Relaxed structures from a DFT study of NH2 adsorbed on fluorinated rutile TiO2(110), with 5.2 terminal F and 5.2 bridging F per nm²

They can include metastable forms and reference structures, such as a clean host or a free molecule. Learned potentials proposed many of the starting structures, and made any amorphous part.

A slab (F12H14NO72Ti36, net moment 1 μB), relaxed in r2SCAN+rVV10 with the first 54 atoms held:
135
Lattice="10.9719 0 0 3.3121 10.4601 0 0 0 28" pbc="T T F"
H 0.694 0.504 5
H 3.074 2.247 5
H 5.455 3.991 5
H 7.835 5.734 5
H 10.216 7.477 5
H 12.597 9.221 5
H 6.2 1.511 5.433
O 2.484 1.582 5.391
O 4.865 3.325 5.391
H 8.581 3.255 5.433
H 10.962 4.998 5.433
O 7.245 5.068 5.391
H 2.371 6.741 5.433
O 9.626 6.812 5.391
H 4.751 8.485 5.433
O 12.007 8.555 5.391
H 7.132 10.228 5.433
O 3.415 10.299 5.391
O 6.676 0.872 6.001
O 9.057 2.615 6.001
O 11.438 4.358 6.001
O 2.846 6.102 6.001
O 5.227 7.845 6.001
O 7.608 9.588 6.001
Ti 0 0 7.27
Ti 5.486 0 7.27
O 9.032 0.152 7.27
O 4.321 1.591 7.27
Ti 2.381 1.743 7.27
Ti 7.867 1.743 7.27
O 11.413 1.895 7.27
O 6.701 3.335 7.27
Ti 4.761 3.487 7.27
Ti 10.247 3.487 7.27
O 2.821 3.639 7.27
O 9.082 5.078 7.27
Ti 1.656 5.23 7.27
Ti 7.142 5.23 7.27
O 5.202 5.382 7.27
O 11.463 6.821 7.27
Ti 4.037 6.973 7.27
Ti 9.523 6.973 7.27
O 7.583 7.125 7.27
O 2.871 8.565 7.27
Ti 6.417 8.717 7.27
Ti 11.903 8.717 7.27
O 9.963 8.869 7.27
O 5.252 10.308 7.27
O 6.676 0.872 8.538
O 9.057 2.615 8.538
O 11.438 4.358 8.538
O 2.846 6.102 8.538
O 5.227 7.845 8.538
O 7.608 9.588 8.538
O 2.4 1.739 9.283
O 4.785 3.479 9.28
O 7.167 5.216 9.279
O 9.549 6.958 9.277
O 11.923 8.709 9.28
O 3.331 10.455 9.281
Ti 1.198 0.847 10.538
Ti 6.683 0.853 10.475
O 4.755 1 10.525
O 11.001 2.468 10.531
Ti 5.946 4.325 10.549
O 9.521 4.491 10.538
O 4.799 5.956 10.514
Ti 2.865 6.086 10.476
O 7.172 7.697 10.524
Ti 5.23 7.834 10.502
Ti 10.733 7.829 10.537
O 3.314 7.979 10.525
O 9.548 9.434 10.512
Ti 7.621 9.578 10.502
O 5.691 9.719 10.536
O 8.62 0.727 10.557
Ti 3.567 2.594 10.597
Ti 9.08 2.616 10.55
O 7.144 2.741 10.564
O 2.409 4.212 10.555
Ti 11.431 4.339 10.555
Ti 8.324 6.091 10.556
O 11.906 6.227 10.563
Ti 13.099 9.576 10.6
O 0.021 0 11.818
O 2.389 1.736 11.821
O 4.784 3.479 11.808
O 7.162 5.233 11.815
O 9.529 6.973 11.811
O 11.921 8.7 11.804
O 6.628 0.814 12.478
O 2.927 6.132 12.483
O 5.235 7.841 12.518
O 7.617 9.587 12.517
O 9.116 2.653 12.564
O 11.401 4.32 12.564
Ti 7.84 1.783 13.53
Ti 12.604 5.276 13.541
O 9.015 0.134 13.709
O 6.728 3.298 13.725
O 2.855 3.661 13.723
O 11.501 6.797 13.727
Ti 6.364 8.798 13.673
Ti 5.441 0.069 13.76
O 4.348 1.555 13.79
O 9.138 5.034 13.756
Ti 7.086 5.284 13.841
O 5.21 5.403 13.815
Ti 3.996 7.041 13.761
O 7.578 7.142 13.781
Ti 9.493 7.066 13.813
O 2.912 8.536 13.791
O 9.957 8.885 13.797
O 5.269 10.296 13.775
Ti 10.922 0.083 13.886
Ti 2.328 1.826 13.89
O 11.389 1.943 13.877
Ti 4.761 3.509 13.902
Ti 11.896 8.733 13.899
Ti 10.163 3.604 14.115
F 6.692 0.861 14.973
F 8.944 2.333 15.016
F 11.732 4.397 15.027
F 2.862 6.094 14.979
F 5.256 7.854 15.024
F 7.603 9.571 15.023
F 2.434 1.756 15.649
F 7.256 5.137 15.615
F 9.582 6.913 15.609
F 14.258 10.43 15.647
F 4.802 3.454 15.659
F 11.93 8.69 15.657
N 9.715 4.206 16.171
H 9.642 5.198 16.413
H 9.489 3.584 16.945

A slab (F12H14NO72Ti36, net moment 1 μB), relaxed in r2SCAN+rVV10 with the first 54 atoms held:
135
Lattice="10.9719 0 0 3.3121 10.4601 0 0 0 28" pbc="T T F"
H 0.694 0.504 5
H 3.074 2.247 5
H 5.455 3.991 5
H 7.835 5.734 5
H 10.216 7.477 5
H 12.597 9.221 5
H 6.2 1.511 5.433
O 2.484 1.582 5.391
O 4.865 3.325 5.391
H 8.581 3.255 5.433
H 10.962 4.998 5.433
O 7.245 5.068 5.391
H 2.371 6.741 5.433
O 9.626 6.812 5.391
H 4.751 8.485 5.433
O 12.007 8.555 5.391
H 7.132 10.228 5.433
O 3.415 10.299 5.391
O 6.676 0.872 6.001
O 9.057 2.615 6.001
O 11.438 4.358 6.001
O 2.846 6.102 6.001
O 5.227 7.845 6.001
O 7.608 9.588 6.001
Ti 0 0 7.27
Ti 5.486 0 7.27
O 9.032 0.152 7.27
O 4.321 1.591 7.27
Ti 2.381 1.743 7.27
Ti 7.867 1.743 7.27
O 11.413 1.895 7.27
O 6.701 3.335 7.27
Ti 4.761 3.487 7.27
Ti 10.247 3.487 7.27
O 2.821 3.639 7.27
O 9.082 5.078 7.27
Ti 1.656 5.23 7.27
Ti 7.142 5.23 7.27
O 5.202 5.382 7.27
O 11.463 6.821 7.27
Ti 4.037 6.973 7.27
Ti 9.523 6.973 7.27
O 7.583 7.125 7.27
O 2.871 8.565 7.27
Ti 6.417 8.717 7.27
Ti 11.903 8.717 7.27
O 9.963 8.869 7.27
O 5.252 10.308 7.27
O 6.676 0.872 8.538
O 9.057 2.615 8.538
O 11.438 4.358 8.538
O 2.846 6.102 8.538
O 5.227 7.845 8.538
O 7.608 9.588 8.538
O 0.018 0.01 9.299
O 2.394 1.746 9.301
O 4.772 3.489 9.302
O 7.145 5.229 9.3
O 9.528 6.978 9.297
O 11.915 8.726 9.297
Ti 1.171 0.838 10.544
Ti 6.666 0.873 10.496
O 4.751 1.015 10.517
Ti 3.568 2.622 10.532
Ti 9.074 2.61 10.458
O 7.126 2.746 10.549
O 2.404 4.219 10.55
Ti 5.992 4.368 10.542
Ti 11.439 4.363 10.467
O 9.512 4.5 10.517
Ti 2.851 6.109 10.467
O 11.894 6.243 10.524
Ti 5.235 7.835 10.458
Ti 10.717 7.84 10.534
O 3.304 7.988 10.517
Ti 7.619 9.603 10.496
O 5.697 9.733 10.549
O 8.607 0.73 10.578
O 11 2.474 10.551
O 4.786 5.958 10.551
Ti 8.351 6.107 10.609
O 7.171 7.713 10.578
O 9.546 9.451 10.559
Ti 13.082 9.574 10.607
O 7.16 5.204 11.821
O 9.546 6.97 11.828
O 11.914 8.704 11.829
O 3.347 10.446 11.821
O 2.429 1.743 11.857
O 4.763 3.454 11.856
O 9.048 2.687 12.491
O 11.402 4.4 12.51
O 2.83 6.158 12.51
O 5.173 7.884 12.491
O 6.566 0.891 12.587
O 7.636 9.707 12.586
Ti 7.79 1.851 13.607
Ti 6.35 8.831 13.606
O 9.038 0.19 13.692
O 11.318 1.951 13.731
Ti 10.188 3.57 13.713
O 2.778 3.712 13.718
Ti 12.563 5.331 13.677
O 5.192 5.499 13.732
Ti 3.987 7.064 13.714
O 7.559 7.141 13.693
Ti 2.182 1.888 13.78
O 6.674 3.34 13.802
Ti 4.698 3.73 13.779
O 9.087 5.09 13.821
O 11.465 6.832 13.798
O 2.871 8.573 13.821
O 9.941 8.913 13.812
O 5.269 10.345 13.801
Ti 10.906 0.031 13.903
Ti 7.146 5.312 13.905
Ti 9.472 7.014 13.889
Ti 11.893 8.787 13.889
Ti 8.845 10.409 13.952
O 4.314 1.613 14.121
F 6.999 0.822 15.04
F 9.037 2.642 14.983
F 11.44 4.371 15.009
F 2.847 6.113 15.01
F 5.221 7.881 14.983
F 7.57 9.277 15.04
N 4.649 1.159 15.426
F 2.209 1.857 15.596
F 4.721 3.694 15.596
F 9.483 7.016 15.65
F 10.949 0.064 15.659
F 7.102 5.282 15.661
F 11.888 8.779 15.65
H 3.773 0.935 15.905
H 5.121 1.93 15.905

A slab (F12H14NO72Ti36, net moment 1 μB), relaxed in r2SCAN+rVV10 with the first 54 atoms held:
135
Lattice="10.9719 0 0 3.3121 10.4601 0 0 0 28" pbc="T T F"
H 0.694 0.504 5
H 3.074 2.247 5
H 5.455 3.991 5
H 7.835 5.734 5
H 10.216 7.477 5
H 12.597 9.221 5
H 6.2 1.511 5.433
O 2.484 1.582 5.391
O 4.865 3.325 5.391
H 8.581 3.255 5.433
H 10.962 4.998 5.433
O 7.245 5.068 5.391
H 2.371 6.741 5.433
O 9.626 6.812 5.391
H 4.751 8.485 5.433
O 12.007 8.555 5.391
H 7.132 10.228 5.433
O 3.415 10.299 5.391
O 6.676 0.872 6.001
O 9.057 2.615 6.001
O 11.438 4.358 6.001
O 2.846 6.102 6.001
O 5.227 7.845 6.001
O 7.608 9.588 6.001
Ti 0 0 7.27
Ti 5.486 0 7.27
O 9.032 0.152 7.27
O 4.321 1.591 7.27
Ti 2.381 1.743 7.27
Ti 7.867 1.743 7.27
O 11.413 1.895 7.27
O 6.701 3.335 7.27
Ti 4.761 3.487 7.27
Ti 10.247 3.487 7.27
O 2.821 3.639 7.27
O 9.082 5.078 7.27
Ti 1.656 5.23 7.27
Ti 7.142 5.23 7.27
O 5.202 5.382 7.27
O 11.463 6.821 7.27
Ti 4.037 6.973 7.27
Ti 9.523 6.973 7.27
O 7.583 7.125 7.27
O 2.871 8.565 7.27
Ti 6.417 8.717 7.27
Ti 11.903 8.717 7.27
O 9.963 8.869 7.27
O 5.252 10.308 7.27
O 6.676 0.872 8.538
O 9.057 2.615 8.538
O 11.438 4.358 8.538
O 2.846 6.102 8.538
O 5.227 7.845 8.538
O 7.608 9.588 8.538
O 2.399 1.729 9.309
O 4.784 3.477 9.302
O 7.163 5.218 9.309
O 9.542 6.96 9.297
O 11.924 8.704 9.291
O 3.34 10.452 9.294
O 8.625 0.72 10.53
Ti 6.699 0.854 10.476
O 11.003 2.465 10.539
Ti 9.07 2.61 10.475
O 2.412 4.21 10.537
Ti 11.457 4.342 10.47
Ti 5.986 4.36 10.549
O 4.794 5.955 10.538
Ti 2.859 6.098 10.47
O 7.176 7.696 10.538
Ti 5.25 7.832 10.471
Ti 10.712 7.818 10.475
O 3.31 7.977 10.549
O 9.557 9.437 10.531
Ti 7.621 9.585 10.475
Ti 13.179 9.625 10.517
Ti 1.266 0.904 10.606
O 4.762 1.002 10.557
Ti 3.623 2.63 10.593
O 7.143 2.745 10.558
O 9.522 4.49 10.557
O 11.902 6.235 10.551
O 5.693 9.72 10.558
Ti 8.341 6.086 10.651
O 2.392 1.744 11.85
O 4.774 3.483 11.838
O 7.156 5.232 11.848
O 9.544 6.977 11.842
O 11.914 8.717 11.819
O 3.312 10.447 11.842
O 6.702 0.849 12.528
O 9.082 2.591 12.531
O 11.454 4.338 12.527
O 2.873 6.078 12.521
O 5.253 7.833 12.527
O 7.635 9.566 12.531
Ti 11.893 8.741 13.648
Ti 5.468 0.041 13.718
Ti 7.849 1.776 13.717
Ti 10.232 3.512 13.719
Ti 12.626 5.238 13.695
Ti 4.035 6.995 13.697
Ti 6.415 8.742 13.718
O 4.348 1.551 13.789
O 11.408 1.895 13.843
O 6.743 3.307 13.789
O 2.818 3.652 13.825
O 9.12 5.043 13.804
O 5.205 5.398 13.825
O 11.515 6.796 13.796
O 7.596 7.141 13.843
O 2.89 8.513 13.795
O 5.286 10.271 13.804
Ti 10.969 0.017 13.897
O 9.02 0.142 13.853
Ti 2.375 1.756 13.945
Ti 4.758 3.511 13.905
Ti 7.14 5.249 13.945
Ti 9.528 6.993 13.901
O 9.988 8.884 13.854
F 6.665 0.9 15.029
F 9.069 2.604 15.037
F 11.456 4.359 15.033
F 2.847 6.113 15.039
F 5.233 7.837 15.032
F 7.627 9.583 15.037
F 2.421 1.706 15.7
F 4.803 3.439 15.664
F 7.182 5.192 15.7
F 9.646 6.934 15.684
F 3.321 10.336 15.679
N 12.027 8.557 15.925
H 11.618 7.694 16.291
H 12.974 8.678 16.292
F 11.296 9.563 16.576

A slab (F12H14NO72Ti36, net moment 1 μB), relaxed in r2SCAN+rVV10 with the first 54 atoms held:
135
Lattice="10.9719 0 0 3.3121 10.4601 0 0 0 28" pbc="T T F"
H 0.694 0.504 5
H 3.074 2.247 5
H 5.455 3.991 5
H 7.835 5.734 5
H 10.216 7.477 5
H 12.597 9.221 5
H 6.2 1.511 5.433
O 2.484 1.582 5.391
O 4.865 3.325 5.391
H 8.581 3.255 5.433
H 10.962 4.998 5.433
O 7.245 5.068 5.391
H 2.371 6.741 5.433
O 9.626 6.812 5.391
H 4.751 8.485 5.433
O 12.007 8.555 5.391
H 7.132 10.228 5.433
O 3.415 10.299 5.391
O 6.676 0.872 6.001
O 9.057 2.615 6.001
O 11.438 4.358 6.001
O 2.846 6.102 6.001
O 5.227 7.845 6.001
O 7.608 9.588 6.001
Ti 0 0 7.27
Ti 5.486 0 7.27
O 9.032 0.152 7.27
O 4.321 1.591 7.27
Ti 2.381 1.743 7.27
Ti 7.867 1.743 7.27
O 11.413 1.895 7.27
O 6.701 3.335 7.27
Ti 4.761 3.487 7.27
Ti 10.247 3.487 7.27
O 2.821 3.639 7.27
O 9.082 5.078 7.27
Ti 1.656 5.23 7.27
Ti 7.142 5.23 7.27
O 5.202 5.382 7.27
O 11.463 6.821 7.27
Ti 4.037 6.973 7.27
Ti 9.523 6.973 7.27
O 7.583 7.125 7.27
O 2.871 8.565 7.27
Ti 6.417 8.717 7.27
Ti 11.903 8.717 7.27
O 9.963 8.869 7.27
O 5.252 10.308 7.27
O 6.676 0.872 8.538
O 9.057 2.615 8.538
O 11.438 4.358 8.538
O 2.846 6.102 8.538
O 5.227 7.845 8.538
O 7.608 9.588 8.538
O 2.407 1.729 9.283
O 4.786 3.476 9.28
O 7.162 5.224 9.279
O 9.541 6.968 9.278
O 11.927 8.703 9.279
O 3.337 10.445 9.282
O 8.628 0.724 10.512
Ti 1.201 0.866 10.537
Ti 6.691 0.867 10.476
O 11.004 2.465 10.522
Ti 9.068 2.597 10.502
O 7.147 2.75 10.528
O 2.409 4.204 10.511
Ti 5.951 4.341 10.549
Ti 11.454 4.349 10.502
O 9.524 4.487 10.538
O 4.79 5.957 10.549
Ti 2.853 6.088 10.475
O 11.897 6.228 10.526
O 7.175 7.695 10.525
Ti 10.737 7.847 10.536
O 9.551 9.443 10.549
O 5.694 9.716 10.543
O 4.763 0.998 10.569
Ti 3.583 2.595 10.597
Ti 8.351 6.076 10.556
Ti 5.257 7.842 10.552
O 3.316 7.972 10.571
Ti 7.609 9.563 10.555
Ti 13.118 9.576 10.601
O 2.393 1.732 11.819
O 4.778 3.489 11.807
O 7.167 5.225 11.814
O 9.541 6.957 11.812
O 11.91 8.716 11.804
O 3.335 10.457 11.819
O 6.758 0.901 12.483
O 9.084 2.587 12.517
O 11.467 4.331 12.517
O 2.806 6.036 12.479
O 5.306 7.854 12.563
O 7.588 9.53 12.564
Ti 4.091 6.903 13.532
Ti 8.861 10.39 13.542
O 4.376 1.585 13.716
Ti 10.334 3.378 13.673
O 5.199 5.386 13.731
O 2.873 8.522 13.704
O 9.976 8.88 13.732
O 9.041 0.167 13.798
Ti 7.944 1.651 13.761
O 11.431 1.882 13.78
O 6.748 3.304 13.808
O 2.82 3.643 13.796
O 9.12 5.036 13.773
Ti 1.734 5.133 13.76
Ti 7.201 5.128 13.84
O 11.501 6.778 13.791
Ti 9.627 6.885 13.811
O 7.581 7.159 13.758
Ti 2.469 1.636 13.888
Ti 4.809 3.446 13.902
Ti 11.942 8.672 13.898
O 5.314 10.238 13.87
Ti 3.401 10.357 13.887
Ti 6.529 8.569 14.112
F 6.695 0.86 14.979
F 9.097 2.61 15.024
F 11.443 4.33 15.023
F 2.863 6.091 14.974
F 4.948 7.793 15.017
F 7.754 9.829 15.026
F 2.439 1.75 15.648
F 7.117 5.325 15.614
F 9.505 7.01 15.608
F 3.305 10.406 15.648
F 4.771 3.493 15.659
F 11.914 8.71 15.656
N 6.969 7.967 16.169
H 7.887 7.578 16.403
H 6.318 7.973 16.953
